Relaxed point defects in Mg3HgS4 (P-43m)

Each is one defect in a periodic cell, named by the atoms that it adds and removes. Nearby atoms may have rearranged, and its site needn't be the most stable one. Unless it was free, the lattice is the bulk crystal's, which may come from another functional.

One interstitial H atom (HHg6Mg18S24, charge +1), loosely relaxed in r2SCAN:
49
Lattice="-5.7237 -5.7237 5.7237 -5.7237 5.7237 5.7237 -5.7237 0 -11.4475" pbc="T T T"
S -9.967 -1.482 -7.183
S -7.215 1.48 -7.184
Mg -8.488 -2.766 -5.757
Hg -5.712 0.009 -5.703
Mg -8.582 2.831 -5.669
H -10.616 -4.877 -4.719
S -12.931 -1.482 -4.219
S -7.185 -1.459 -4.192
S -9.971 1.465 -4.222
S -12.97 4.192 -4.186
S -9.786 -4.057 -4.001
Mg -14.301 0.016 -2.853
Mg -2.918 0.017 -2.892
Mg -5.704 -2.844 -2.817
Mg -8.574 0.026 -2.828
Mg -11.422 2.823 -2.828
Mg -5.725 2.869 -2.84
Mg -11.505 -2.735 -2.709
S -4.217 -1.47 -1.451
S -12.927 1.472 -1.452
S -7.207 1.509 -1.456
S -9.972 4.234 -1.456
S -7.162 -4.214 -1.411
S -9.936 -1.433 -1.418
Mg -8.568 -2.839 0.042
Hg -5.764 -0.024 -0.011
Mg -8.59 2.86 0.036
Hg -11.427 0.034 0.078
S -9.983 -4.21 1.481
S -12.937 -1.476 1.502
S -7.202 -1.472 1.531
S -4.246 1.449 1.47
S -9.955 1.503 1.535
S -7.219 4.239 1.524
Mg -5.73 2.797 2.822
Mg -5.709 -2.855 2.869
Mg -8.584 0.007 2.897
Mg -2.891 0.022 2.886
Mg -14.193 -0.055 3.015
S -7.239 -4.227 4.234
S -4.214 4.179 4.216
S -9.951 -1.494 4.258
S -7.211 1.5 4.274
Hg -6.157 5.262 5.305
Hg -5.739 0.008 5.731
Mg -8.607 -2.86 5.768
Hg -11.439 -0.06 5.753
Mg -8.651 2.807 5.758
S -9.993 1.451 7.247

One interstitial H atom (HHg6Mg18S24, atomic moments summing to 0.6 μB), loosely relaxed in r2SCAN:
49
Lattice="-5.7237 -5.7237 5.7237 -5.7237 5.7237 5.7237 -5.7237 0 -11.4475" pbc="T T T"
S -9.983 -1.49 -7.172
S -7.218 1.464 -7.204
Mg -8.493 -2.759 -5.732
Hg -11.456 0.006 -5.706
Hg -5.694 0.023 -5.745
Mg -8.608 2.831 -5.709
H -10.501 -4.772 -4.74
S -12.932 -1.488 -4.235
S -7.153 -1.428 -4.207
S -9.974 1.468 -4.214
S -9.697 -3.955 -3.926
Mg -2.911 0 -2.888
Mg -5.728 -2.86 -2.822
Mg -14.325 -0.025 -2.84
Mg -8.582 0.011 -2.834
Mg -11.476 2.824 -2.844
Mg -5.736 2.86 -2.848
Mg -11.5 -2.752 -2.733
S -4.23 -1.499 -1.472
S -7.211 1.492 -1.464
S -9.976 4.215 -1.479
S -7.159 -4.233 -1.391
S -9.958 -1.426 -1.405
S -12.951 1.455 -1.436
Mg -8.572 -2.839 0.04
Hg -5.723 -0.024 -0.019
Mg -8.608 2.838 0.019
Hg -11.461 0.022 0.083
S -9.987 -4.216 1.472
S -12.964 -1.493 1.505
S -7.198 -1.46 1.507
S -4.248 1.448 1.464
S -9.969 1.49 1.535
S -7.243 4.209 1.505
Mg -5.746 2.795 2.833
Mg -5.743 -2.867 2.884
Mg -8.595 -0.014 2.893
Mg -2.89 -0.019 2.863
Mg -14.218 -0.034 2.998
S -7.311 -4.201 4.163
S -4.2 4.106 4.152
S -9.985 -1.488 4.259
S -7.225 1.469 4.264
Hg -5.88 5.541 5.581
Mg -8.6 -2.875 5.732
Hg -11.436 -0.056 5.799
Mg -8.637 2.805 5.75
S -9.993 1.45 7.257
S -7.313 4.123 7.284

One interstitial H atom (HHg12Mg36S48, charge -1), relaxed in r2SCAN:
97
Lattice="5.7237 11.4475 5.7237 5.7237 5.7237 -11.4475 -5.7237 11.4475 -5.7237" pbc="T T T"
S 1.294 18.667 -15.685
Mg 0.074 14.345 -14.331
S 1.637 15.762 -13.082
S 4.262 24.404 -12.906
S 4.232 18.672 -12.739
Hg 0.125 17.115 -11.572
Mg 2.874 8.588 -11.459
Hg 0.028 11.468 -11.458
Mg -2.832 14.33 -11.453
Mg 2.892 14.344 -11.523
Mg 2.838 20.084 -11.378
S 4.233 9.999 -10
S 7.181 12.947 -9.986
S 1.517 12.97 -10.008
S -1.432 15.72 -10.014
S 4.235 15.679 -9.966
S 1.46 18.652 -9.957
S 4.267 21.46 -9.947
Mg 2.873 5.721 -8.582
Mg 5.654 8.625 -8.561
Mg 2.855 11.457 -8.617
Mg 8.566 11.521 -8.563
Mg 0.017 14.325 -8.627
Mg 5.714 14.309 -8.598
Mg 2.866 17.18 -8.609
Mg 5.735 20.044 -8.601
Mg 2.893 22.931 -8.573
S -1.432 12.908 -7.284
S 4.231 7.192 -7.183
S 1.518 9.924 -7.246
S 7.209 9.976 -7.212
S 4.239 12.927 -7.225
S 1.497 15.695 -7.22
S 7.215 15.678 -7.216
S 4.253 18.658 -7.228
S 1.499 21.431 -7.216
S 7.22 21.415 -7.218
S 4.286 24.424 -7.218
Hg 0.03 11.434 -5.758
Hg 0.049 17.238 -5.774
Hg -0.004 5.737 -5.721
Mg 2.857 8.562 -5.709
Hg 5.719 11.448 -5.737
Mg 2.879 14.312 -5.738
Mg 8.587 14.307 -5.712
Hg 5.736 17.179 -5.739
Mg 2.885 20.044 -5.745
Mg -2.628 14.09 -5.459
S -1.436 9.898 -4.289
S 4.241 9.964 -4.251
S 1.546 12.905 -4.279
S 4.256 15.689 -4.257
S 7.225 18.646 -4.253
S 4.272 21.408 -4.264
S 1.504 7.165 -4.215
S 7.204 12.928 -4.237
H -1.55 13.01 -4.185
S 9.96 15.672 -4.23
S -1.474 15.894 -4.249
S 1.527 18.682 -4.24
Mg -2.626 11.723 -3.098
Mg -0.272 14.092 -3.09
Mg 0.01 8.56 -2.865
Mg 5.725 8.6 -2.869
Mg 2.873 11.446 -2.866
Mg 5.727 14.313 -2.866
Mg 2.819 17.112 -2.871
Mg 0.013 20.03 -2.868
Mg 5.729 20.01 -2.872
Mg 2.884 22.886 -2.883
Mg 0.052 2.87 -2.839
Mg 2.889 5.663 -2.836
S 1.409 15.559 -1.607
S -1.448 7.167 -1.486
S 4.231 7.234 -1.51
S 1.489 9.962 -1.49
S 4.246 12.936 -1.49
S 7.208 15.687 -1.485
S 4.226 18.617 -1.518
S 1.499 21.411 -1.494
S 1.624 4.108 -1.421
Hg 0.11 5.627 -0.083
Hg 0.075 17.09 -0.101
Mg 2.863 8.583 -0.002
Hg 0.041 11.432 0.034
Hg 5.735 11.471 0.002
Mg 2.837 14.324 -0.04
Mg 2.873 20.007 -0.015
S 4.259 9.962 1.471
S 1.517 12.944 1.495
S 7.236 12.939 1.471
S 4.255 15.665 1.475
S 1.49 18.621 1.451
Mg 2.883 17.166 2.843
Mg 2.875 11.438 2.852
S 4.236 12.941 4.207
Hg 5.687 11.421 5.688

One interstitial Li atom (Hg6LiMg18S24, charge -1), relaxed in r2SCAN:
49
Lattice="-5.7237 -5.7237 5.7237 -5.7237 5.7237 5.7237 -5.7237 0 -11.4475" pbc="T T T"
S -7.199 1.409 -7.223
Mg -8.675 -2.678 -5.698
Mg -8.492 2.787 -5.693
Hg -5.727 0 -5.642
Hg -11.475 0.051 -5.628
S -9.909 -4.338 -4.333
S -9.922 1.49 -4.262
S -12.913 -1.541 -4.235
S -7.236 -1.432 -4.167
S -12.886 4.168 -4.172
Mg -11.414 -2.993 -2.886
Mg -2.865 -0.033 -2.837
Mg -5.743 -2.798 -2.745
Mg -8.683 -0.004 -2.713
Mg -11.388 2.733 -2.687
S -9.884 -1.802 -1.554
S -13.359 1.64 -1.623
S -15.593 -1.467 -1.454
S -7.173 1.554 -1.467
S -7.188 -4.263 -1.426
S -4.253 -1.397 -1.377
S -9.956 4.318 -1.419
Hg -10.616 0.837 -0.797
Li -14.006 0.044 -0.064
Hg -5.794 0.076 0.049
Mg -8.581 -2.925 0.063
Mg -8.684 2.793 0.079
S -12.922 -1.41 1.421
S -7.221 -1.469 1.524
S -4.213 1.49 1.523
S -7.193 4.206 1.523
S -9.968 -4.254 1.564
S -9.889 1.596 1.83
Mg -5.704 -2.869 2.844
Mg -11.474 -2.785 2.818
Mg -14.263 -0.021 2.931
Mg -2.862 -0.046 2.864
Mg -5.682 2.867 2.907
Mg -8.551 0.022 2.963
S -7.172 -4.268 4.232
S -4.346 -1.398 4.236
S -9.922 -1.536 4.261
S -7.156 1.529 4.316
Mg -8.566 -2.914 5.723
Hg -11.503 -0.119 5.662
Mg -8.595 2.885 5.74
Hg -5.83 5.629 5.732
S -10.055 1.478 7.09
Mg -8.666 0.008 8.405

One interstitial Li atom (Hg12LiMg36S48, charge +1), relaxed in r2SCAN:
97
Lattice="5.7237 11.4475 5.7237 5.7237 5.7237 -11.4475 -5.7237 11.4475 -5.7237" pbc="T T T"
Mg 2.857 17.144 -14.174
S 4.22 12.94 -12.947
S 1.457 15.653 -12.889
S 4.251 18.648 -12.905
Hg 5.698 22.853 -11.457
Hg 5.713 11.49 -11.448
Mg 2.848 14.275 -11.417
Hg 5.733 17.146 -11.418
Hg -0.019 17.158 -11.4
Mg 2.854 20.022 -11.433
S 4.275 9.932 -9.984
S 4.233 15.663 -9.962
S 1.483 18.634 -9.955
S 4.233 21.393 -9.957
S 7.191 24.332 -9.952
S 1.465 12.9 -9.931
S -1.5 15.658 -9.939
Mg 5.757 8.558 -8.604
Mg 2.895 11.417 -8.607
Mg -0.023 14.28 -8.563
Mg 5.722 14.294 -8.584
Mg 2.847 17.134 -8.583
Mg -0.002 20.018 -8.588
Mg 5.715 20.009 -8.588
Mg 2.854 22.872 -8.582
Mg 8.585 22.864 -8.575
Mg 5.731 25.716 -8.565
S 4.271 7.181 -7.23
S 1.509 9.911 -7.24
S 7.222 9.94 -7.224
S -1.542 12.865 -7.159
S 4.239 12.905 -7.215
S 1.456 15.658 -7.194
S 7.209 15.671 -7.208
S 4.231 18.624 -7.222
S 1.48 21.388 -7.206
S 7.204 21.385 -7.211
S 4.228 24.361 -7.205
Hg 5.742 22.895 -5.751
Mg 2.896 8.549 -5.732
Li -2.858 11.429 -5.724
Hg 0.204 11.434 -5.729
Hg 5.733 11.425 -5.739
Mg 2.879 14.301 -5.737
Mg 8.565 14.276 -5.729
Mg -2.862 14.43 -5.723
Hg 0.017 17.207 -5.73
Hg 5.72 17.161 -5.738
Hg 11.252 17.155 -5.728
Mg 2.864 20.001 -5.744
Mg 8.579 20.027 -5.723
S 1.47 7.219 -4.251
S 4.245 9.947 -4.254
S -1.535 9.996 -4.291
S -4.179 12.863 -4.289
S 4.249 15.668 -4.251
S 4.262 21.377 -4.275
S 1.504 12.942 -4.209
S 7.206 12.903 -4.24
S 9.951 15.636 -4.215
S -1.461 15.71 -4.232
S 7.223 18.629 -4.248
S 1.498 18.659 -4.221
Mg 2.867 22.87 -2.995
Mg 2.852 5.736 -2.871
Mg -0.018 8.589 -2.873
Mg 2.88 11.417 -2.852
Mg 5.725 14.288 -2.87
Mg 2.866 17.138 -2.878
Mg -2.852 17.18 -2.851
Mg 8.578 17.154 -2.851
Mg 0.02 20.036 -2.853
Mg 5.721 19.992 -2.888
Mg -0.012 14.311 -2.844
S 1.461 4.263 -1.494
S 4.232 7.204 -1.487
S 1.466 9.953 -1.493
S 4.233 12.923 -1.49
S 1.486 15.676 -1.485
S 7.208 15.667 -1.49
S 4.257 18.611 -1.502
S -1.463 18.664 -1.481
S 1.54 21.442 -1.435
Mg 2.862 8.583 -0.001
Hg 5.707 11.425 -0.032
Mg 2.862 14.298 -0.002
Mg 8.583 14.302 -0.006
Hg 5.744 17.138 0.008
Mg 2.863 19.884 0
S 1.493 7.204 1.487
S 4.258 9.95 1.49
S 1.488 12.922 1.484
S 7.192 12.921 1.46
S 4.24 15.677 1.481
Mg 2.845 11.418 2.841
Mg 5.736 14.313 2.841
S 4.223 12.94 4.2

One interstitial Be atom (BeHg6Mg18S24, charge +2), loosely relaxed in r2SCAN:
49
Lattice="-5.7237 -5.7237 5.7237 -5.7237 5.7237 5.7237 -5.7237 0 -11.4475" pbc="T T T"
S -7.234 1.439 -7.234
Hg -5.518 0.166 -5.96
Mg -8.558 -2.891 -5.845
Mg -8.591 2.823 -5.75
S -9.953 1.46 -4.283
S -12.902 4.228 -4.236
S -9.814 -4.149 -4.134
S -7.299 -1.642 -4.139
Mg -11.541 -2.881 -2.917
Be -8.562 -2.906 -2.888
Mg -2.839 -0.014 -2.869
Mg -8.56 0.064 -2.888
Mg -11.412 2.823 -2.91
Mg -5.718 2.824 -2.87
S -7.319 -4.147 -1.635
S -9.841 -1.634 -1.621
S -15.631 -1.501 -1.538
S -4.176 -1.508 -1.494
S -12.876 1.436 -1.54
S -7.167 1.459 -1.491
S -9.945 4.166 -1.488
Hg -5.681 -0.052 -0.041
Mg -8.523 2.823 -0.019
Mg -8.552 -2.88 0.079
Hg -11.531 0.11 0.112
S -12.884 -1.553 1.42
S -9.887 1.436 1.45
S -4.228 1.47 1.426
S -9.963 -4.283 1.488
S -7.164 -1.491 1.469
S -7.194 4.23 1.472
Mg -5.698 -2.866 2.83
Mg -14.276 -0.138 2.827
Mg -2.888 -0.014 2.805
Mg -11.318 2.831 2.849
Mg -5.694 2.809 2.83
Mg -8.501 -0.008 2.856
S -7.175 -4.239 4.207
S -9.931 -1.502 4.168
S -4.214 -1.507 4.192
S -7.156 1.471 4.236
Hg -5.909 5.472 5.469
Mg -8.573 -2.889 5.686
Hg -5.682 -0.049 5.681
Mg -8.536 2.832 5.701
Hg -11.188 -0.253 5.905
S -7.212 -1.489 7.142
S -9.941 1.487 7.177
Mg -8.547 -0.007 8.53

One interstitial Be atom (BeHg6Mg18S24), loosely relaxed in r2SCAN:
49
Lattice="-5.7237 -5.7237 5.7237 -5.7237 5.7237 5.7237 -5.7237 0 -11.4475" pbc="T T T"
S -7.334 1.385 -7.231
Hg -5.813 -0.054 -5.769
Mg -8.76 2.762 -5.803
Mg -8.567 -3.037 -5.747
Hg -11.359 -0.209 -5.607
S -10.043 -4.295 -4.269
S -4.336 1.441 -4.284
S -7.261 -1.546 -4.23
S -9.993 1.409 -4.193
S -12.934 4.19 -4.167
Mg -11.623 -2.992 -2.95
Mg -5.859 2.875 -3.02
Mg -2.908 0.014 -2.878
Mg -8.718 -0.1 -2.804
Mg -11.514 2.707 -2.796
Mg -5.702 -2.65 -2.683
S -7.312 -4.169 -1.595
S -10.338 -1.519 -1.5
S -12.965 1.141 -1.48
S -7.333 1.528 -1.517
S -9.995 4.193 -1.504
S -4.281 -1.253 -1.274
Be -11.927 -0.457 -0.443
Mg -8.779 -2.847 -0.063
Hg -0.113 -0.031 -0.015
Mg -8.45 3.077 0.036
Hg -5.878 0.156 0.091
Hg -10.643 0.798 0.82
S -12.998 -1.487 1.162
S -7.359 -1.459 1.447
S -7.051 4.496 1.428
S -4.325 1.528 1.544
S -9.242 2.254 2.228
Mg -14.342 -0.066 2.739
Mg -5.827 -2.86 2.811
Mg -2.973 -0.076 2.835
Mg -5.872 2.883 2.871
Mg -8.462 0.052 3.042
S -10.08 -1.455 4.112
S -7.283 -4.215 4.235
S -4.246 -1.628 4.237
S -4.363 4.232 4.219
S -7.038 1.419 4.464
Mg -8.759 -2.878 5.648
Hg -11.407 0.2 5.564
Mg -8.562 2.902 5.702
S -7.354 -1.567 7.147
S -9.993 1.57 7.157
Mg -8.749 -0.064 8.483

One interstitial Be atom (BeHg6Mg18S24, charge +1, atomic moments summing to 0.7 μB), loosely relaxed in r2SCAN:
49
Lattice="-5.7237 -5.7237 5.7237 -5.7237 5.7237 5.7237 -5.7237 0 -11.4475" pbc="T T T"
S -7.238 1.449 -7.235
Hg -5.496 0.196 -5.985
Mg -8.573 -2.87 -5.863
Hg -11.432 -0.03 -5.736
Mg -8.599 2.83 -5.726
S -9.963 1.445 -4.265
S -9.819 -4.188 -4.173
S -7.262 -1.641 -4.169
S -12.894 4.246 -4.24
Mg -11.527 -2.895 -2.935
Be -8.506 -2.941 -2.931
Mg -8.552 0.043 -2.889
Mg -2.834 -0.021 -2.87
Mg -11.435 2.824 -2.903
Mg -5.751 2.818 -2.869
S -9.759 -1.739 -1.708
S -7.272 -4.194 -1.623
S -12.982 1.532 -1.618
S -4.181 -1.471 -1.461
S -7.182 1.445 -1.469
S -9.959 4.165 -1.472
Hg -11.441 0.027 -0.021
Hg -5.701 -0.033 -0.002
Mg -8.544 2.815 0.012
Mg -8.537 -2.896 0.064
S -9.96 -4.279 1.493
S -12.958 -1.614 1.494
S -7.186 -1.495 1.484
S -9.845 1.519 1.544
S -4.225 1.477 1.454
S -7.182 4.244 1.461
Mg -5.705 -2.862 2.832
Mg -14.276 -0.162 2.832
Mg -2.882 -0.027 2.816
Mg -5.71 2.818 2.839
Mg -8.527 0.011 2.861
Mg -11.297 2.852 2.871
S -7.185 -4.232 4.194
S -9.927 -1.53 4.165
S -4.254 -1.477 4.203
S -7.164 1.478 4.254
Hg -5.827 5.535 5.516
Mg -8.574 -2.903 5.685
Mg -8.533 2.855 5.713
Hg -11.194 -0.234 5.861
S -7.228 -1.503 7.151
S -9.963 1.496 7.156
Mg -8.563 0.007 8.53
S -9.901 -1.524 9.89

One interstitial B atom (BHg6Mg18S24, charge +3), loosely relaxed in r2SCAN:
49
Lattice="-5.7237 -5.7237 5.7237 -5.7237 5.7237 5.7237 -5.7237 0 -11.4475" pbc="T T T"
S -7.201 -1.471 -9.923
S -7.267 1.47 -7.226
Hg -5.465 0.303 -6.033
Mg -8.608 -2.837 -5.884
Mg -8.628 2.848 -5.74
S -9.976 1.491 -4.264
S -9.717 -4.029 -4.007
S -7.434 -1.754 -3.995
B -8.585 -2.891 -2.866
Mg -11.618 -2.844 -2.925
Mg -8.585 0.128 -2.864
Mg -11.431 2.846 -2.892
Mg -2.866 0.016 -2.843
Mg -5.741 2.845 -2.833
S -7.455 -4.027 -1.725
S -9.734 -1.759 -1.739
S -12.902 1.468 -1.512
S -7.194 1.489 -1.461
S -4.186 -1.445 -1.426
S -9.989 4.177 -1.435
Hg -5.712 0.002 0.014
Mg -8.538 2.849 0.016
Mg -8.567 -2.84 0.155
Hg -11.703 0.309 0.31
S -12.904 -1.542 1.435
S -9.993 -4.257 1.513
S -7.184 -1.449 1.508
S -9.903 1.476 1.505
S -4.253 1.513 1.452
S -7.223 4.254 1.509
Mg -2.926 0.014 2.812
Mg -5.726 -2.836 2.859
Mg -14.311 -0.192 2.862
Mg -8.52 0.013 2.908
Mg -5.725 2.821 2.863
Mg -11.278 2.886 2.925
S -7.199 -4.213 4.229
S -9.965 -1.476 4.195
S -4.265 -1.45 4.208
S -7.196 1.511 4.272
Hg -6.018 5.424 5.427
Mg -8.601 -2.87 5.701
Hg -5.73 0.001 5.707
Mg -8.569 2.853 5.748
Hg -11.136 -0.304 6.02
S -7.257 -1.446 7.149
S -9.969 1.51 7.222
Mg -8.577 0.015 8.567
S -9.942 -1.475 9.935

One interstitial B atom (BHg6Mg18S24, charge +1), loosely relaxed in r2SCAN:
49
Lattice="-5.7237 -5.7237 5.7237 -5.7237 5.7237 5.7237 -5.7237 0 -11.4475" pbc="T T T"
S -7.192 -1.482 -9.902
S -7.281 1.383 -7.195
Hg -5.344 0.262 -6.128
Mg -8.696 -2.759 -5.805
Mg -8.476 2.926 -5.694
Hg -11.445 0.104 -5.613
S -9.898 1.56 -4.272
S -4.267 1.377 -4.178
S -9.74 -4.14 -4.034
S -7.574 -1.724 -3.859
Mg -11.665 -2.962 -2.938
B -8.616 -3.036 -2.835
Mg -2.869 -0.045 -2.796
Mg -11.452 2.754 -2.81
Mg -5.64 -2.751 -2.703
Mg -8.856 0.134 -2.569
S -7.427 -4.135 -1.695
S -9.786 -2.063 -1.685
S -13.231 1.677 -1.607
S -15.655 -1.506 -1.51
S -7.167 1.554 -1.485
S -9.867 4.185 -1.549
S -4.232 -1.382 -1.312
Hg -10.774 0.662 -0.69
Hg -5.785 0.113 0.048
Mg -8.646 2.743 0.061
Mg -8.544 -2.947 0.207
S -12.65 -1.399 1.201
S -7.236 -1.423 1.525
S -4.232 1.521 1.51
S -7.245 4.208 1.516
S -9.91 1.649 1.785
Mg -14.115 -0.27 2.672
Mg -11.507 -2.824 2.751
Mg -5.756 -2.831 2.863
Mg -2.952 -0.048 2.856
Mg -8.58 0.076 2.943
Mg -5.743 2.813 2.901
S -9.943 -1.543 4.182
S -7.189 -4.244 4.251
S -4.388 -1.401 4.255
S -7.202 1.525 4.343
Hg -5.975 5.382 5.472
Mg -8.587 -2.881 5.72
Mg -8.61 2.861 5.791
Hg -11.227 -0.382 5.924
S -10.1 1.482 7.141
S -7.268 -1.443 7.197
Mg -8.656 0.07 8.563

One interstitial B atom (BHg6Mg18S24, charge +2, atomic moments summing to 0.6 μB), loosely relaxed in r2SCAN:
49
Lattice="-5.7237 -5.7237 5.7237 -5.7237 5.7237 5.7237 -5.7237 0 -11.4475" pbc="T T T"
S -7.2 -1.431 -9.928
S -7.281 1.472 -7.201
Hg -5.451 0.29 -6.042
Mg -8.602 -2.844 -5.876
Mg -8.617 2.862 -5.68
S -10.001 1.491 -4.237
S -9.733 -4.055 -4.025
S -7.444 -1.744 -3.992
B -8.554 -2.94 -2.901
Mg -11.627 -2.85 -2.909
Mg -14.296 0.067 -2.865
Mg -11.472 2.854 -2.866
Mg -2.873 0.016 -2.832
Mg -8.628 0.123 -2.815
Mg -5.792 2.859 -2.844
S -9.71 -1.826 -1.768
S -7.441 -4.048 -1.716
S -15.647 -1.483 -1.517
S -12.957 1.532 -1.532
S -4.21 -1.432 -1.415
S -7.215 1.493 -1.432
S -9.971 4.189 -1.45
Hg -11.323 -0.009 -0.072
Hg -5.742 0.005 0.023
Mg -8.563 2.854 0.062
Mg -8.584 -2.842 0.161
S -10.005 -4.257 1.531
S -12.919 -1.548 1.454
S -7.211 -1.443 1.527
S -4.265 1.512 1.469
S -7.207 4.284 1.511
S -9.897 1.542 1.556
Mg -14.278 -0.197 2.828
Mg -2.936 0.016 2.837
Mg -5.74 -2.822 2.87
Mg -8.555 0.068 2.897
Mg -5.734 2.836 2.872
Mg -11.291 2.885 2.912
S -7.205 -4.209 4.241
S -9.959 -1.49 4.185
S -4.285 -1.441 4.232
S -7.195 1.524 4.295
Hg -5.968 5.437 5.427
Mg -8.613 -2.869 5.712
Hg -5.742 0.009 5.739
Mg -8.573 2.882 5.756
Hg -11.132 -0.286 5.978
S -7.278 -1.448 7.169
S -9.994 1.532 7.209

One interstitial Cu atom (CuHg6Mg18S24, charge +3, atomic moments summing to 1.5 μB), loosely relaxed in r2SCAN:
49
Lattice="-5.7237 -5.7237 5.7237 -5.7237 5.7237 5.7237 -5.7237 0 -11.4475" pbc="T T T"
S -7.285 1.413 -7.211
Hg -5.52 0.174 -5.988
Mg -8.585 -2.891 -5.901
Mg -8.634 2.817 -5.742
S -9.982 1.435 -4.284
S -9.9 -4.159 -4.158
S -7.211 -1.641 -4.2
S -12.918 4.222 -4.216
Mg -11.657 -2.876 -2.901
Mg -2.84 -0.009 -2.879
Mg -8.592 0.066 -2.888
Mg -11.424 2.81 -2.909
Mg -5.737 2.814 -2.884
Cu -8.604 -2.82 -2.842
S -7.24 -4.17 -1.626
S -9.998 -1.582 -1.538
S -4.167 -1.479 -1.474
S -12.901 1.431 -1.545
S -7.174 1.431 -1.511
S -9.957 4.162 -1.493
Hg -5.686 -0.025 -0.02
Mg -8.517 2.813 -0.045
Mg -8.576 -2.874 0.103
Hg -11.606 0.155 0.168
S -12.917 -1.558 1.422
S -9.868 1.416 1.422
S -4.243 1.479 1.435
S -9.98 -4.294 1.476
S -7.169 -1.493 1.452
S -7.211 4.23 1.453
Mg -5.717 -2.865 2.83
Mg -14.295 -0.17 2.823
Mg -2.925 -0.029 2.805
Mg -11.208 2.832 2.841
Mg -5.72 2.814 2.828
Mg -8.507 -0.026 2.853
S -9.952 -1.514 4.148
S -7.189 -4.234 4.205
S -4.262 -1.495 4.205
S -7.194 1.483 4.229
Hg -5.98 5.439 5.448
Mg -8.602 -2.895 5.673
Hg -5.745 -0.028 5.675
Mg -8.555 2.835 5.717
Hg -11.164 -0.281 5.918
S -7.263 -1.48 7.13
S -9.967 1.49 7.18
Mg -8.587 -0.008 8.535
S -9.939 -1.501 9.92

One interstitial Cu atom (CuHg6Mg18S24, charge +2, atomic moments summing to 0.8 μB), relaxed in r2SCAN:
49
Lattice="-5.7237 -5.7237 5.7237 -5.7237 5.7237 5.7237 -5.7237 0 -11.4475" pbc="T T T"
S -7.26 1.424 -7.219
Hg -5.583 0.113 -5.902
Mg -8.584 -2.882 -5.794
Mg -8.625 2.82 -5.758
S -9.994 1.468 -4.285
S -7.195 -1.514 -4.198
S -12.941 4.214 -4.227
S -9.927 -4.257 -4.149
Mg -11.586 -2.882 -2.887
Cu -8.572 -2.878 -2.898
Mg -2.844 0.001 -2.881
Mg -8.579 0.096 -2.893
Mg -11.453 2.816 -2.893
Mg -5.708 2.816 -2.895
S -7.228 -4.259 -1.629
S -9.957 -1.519 -1.586
S -4.187 -1.489 -1.501
S -12.937 1.452 -1.516
S -7.165 1.469 -1.5
S -9.978 4.147 -1.475
Mg -8.57 -2.879 0.011
Hg -5.695 -0.036 -0.034
Mg -8.533 2.819 -0.024
Hg -11.565 0.109 0.105
S -12.902 -1.57 1.411
S -7.181 -1.512 1.433
S -9.898 1.423 1.434
S -4.246 1.466 1.445
S -9.947 -4.27 1.453
S -7.208 4.236 1.461
Mg -5.716 -2.865 2.83
Mg -14.302 -0.199 2.833
Mg -8.518 -0.031 2.833
Mg -2.915 -0.03 2.828
Mg -11.295 2.839 2.827
Mg -5.719 2.821 2.828
S -7.19 -4.231 4.218
S -9.936 -1.515 4.162
S -4.247 -1.516 4.227
S -7.19 1.467 4.216
Hg -5.931 5.49 5.511
Mg -8.597 -2.89 5.699
Hg -5.734 -0.036 5.685
Mg -8.56 2.834 5.69
Hg -11.225 -0.229 5.859
S -7.242 -1.487 7.159
S -9.969 1.491 7.166
Mg -8.589 -0.002 8.538
S -9.947 -1.493 9.919

One interstitial Cu atom (CuHg12Mg36S48, charge +1), relaxed in r2SCAN:
97
Lattice="5.7237 11.4475 5.7237 5.7237 5.7237 -11.4475 -5.7237 11.4475 -5.7237" pbc="T T T"
S 1.462 15.667 -12.924
Mg 2.848 14.287 -11.46
Hg -0.02 17.161 -11.45
Mg 2.85 20.017 -11.39
S 4.225 9.964 -9.986
S 1.478 12.92 -9.97
S -1.493 15.674 -9.971
S 4.217 15.674 -9.97
S 1.465 18.629 -9.951
S 4.239 21.408 -9.966
Mg 5.652 8.57 -8.6
Mg 2.844 11.426 -8.602
Mg -0.013 14.291 -8.606
Mg 5.725 14.312 -8.594
Mg 2.851 17.156 -8.582
Mg -0.006 20.017 -8.581
Mg 5.705 20.03 -8.579
Mg 2.858 22.866 -8.574
Mg 5.719 25.732 -8.583
S 4.219 7.188 -7.208
S 7.209 9.938 -7.226
S 1.477 9.95 -7.217
S -1.483 12.911 -7.228
S 4.231 12.923 -7.241
S 1.475 15.654 -7.212
S 7.202 15.688 -7.214
S 4.223 18.64 -7.213
S 1.47 21.389 -7.203
S 7.193 21.403 -7.214
S 4.224 24.367 -7.215
Mg -2.875 14.293 -5.795
Hg 0.083 17.259 -5.819
Mg 2.842 8.568 -5.736
Hg -0.001 11.437 -5.743
Mg 2.866 14.293 -5.728
Mg 8.574 14.305 -5.732
Hg 5.716 17.174 -5.726
Mg 2.861 20.024 -5.722
Mg 8.561 20.034 -5.725
Hg 5.711 22.891 -5.734
Hg 5.628 11.534 -5.643
S -1.476 9.944 -4.262
S 1.496 12.905 -4.257
S 4.244 15.667 -4.253
S 1.477 7.196 -4.245
S 4.235 9.931 -4.249
S -4.237 12.926 -4.237
S 7.221 12.917 -4.238
S -1.502 15.663 -4.238
S 9.952 15.673 -4.227
S 1.485 18.64 -4.224
S 7.201 18.645 -4.244
S 4.239 21.399 -4.249
Mg 2.846 5.702 -2.88
Mg -0.012 8.563 -2.876
Mg -2.875 11.365 -2.875
Mg 2.866 11.432 -2.872
Cu -2.876 14.287 -2.879
Mg 0.057 14.294 -2.872
Mg 5.724 14.3 -2.862
Mg 2.873 17.142 -2.864
Mg 8.562 17.162 -2.859
Mg -0.009 20.029 -2.872
Mg 5.717 20.022 -2.87
Mg 2.864 22.885 -2.885
S 1.463 4.239 -1.499
S -1.498 7.198 -1.498
S 4.206 7.2 -1.492
S 1.477 9.95 -1.506
S -1.508 12.929 -1.506
S 4.235 12.917 -1.499
S 1.482 15.684 -1.483
S 7.198 15.675 -1.485
S 4.233 18.643 -1.498
S -1.483 18.661 -1.482
S 1.497 21.396 -1.495
Hg -0.016 5.727 -0.018
Mg 2.853 8.588 0.003
Hg 5.722 11.45 -0.007
Mg 2.869 14.306 -0.017
Mg 8.577 14.298 -0.006
Hg 0.001 17.173 0.002
Hg 5.714 17.167 -0.012
Mg 2.865 20.008 -0.004
Hg 0.083 11.357 0.083
S 1.468 7.212 1.469
S 4.234 9.965 1.479
S 1.478 12.946 1.479
S 7.203 12.921 1.479
S 4.234 15.68 1.47
S 1.481 18.646 1.481
Mg 5.722 14.31 2.837
Mg 2.855 5.774 2.856
Mg 2.85 11.446 2.851
Mg 2.853 17.152 2.853
S 4.222 12.95 4.223
Hg 5.596 11.33 5.596
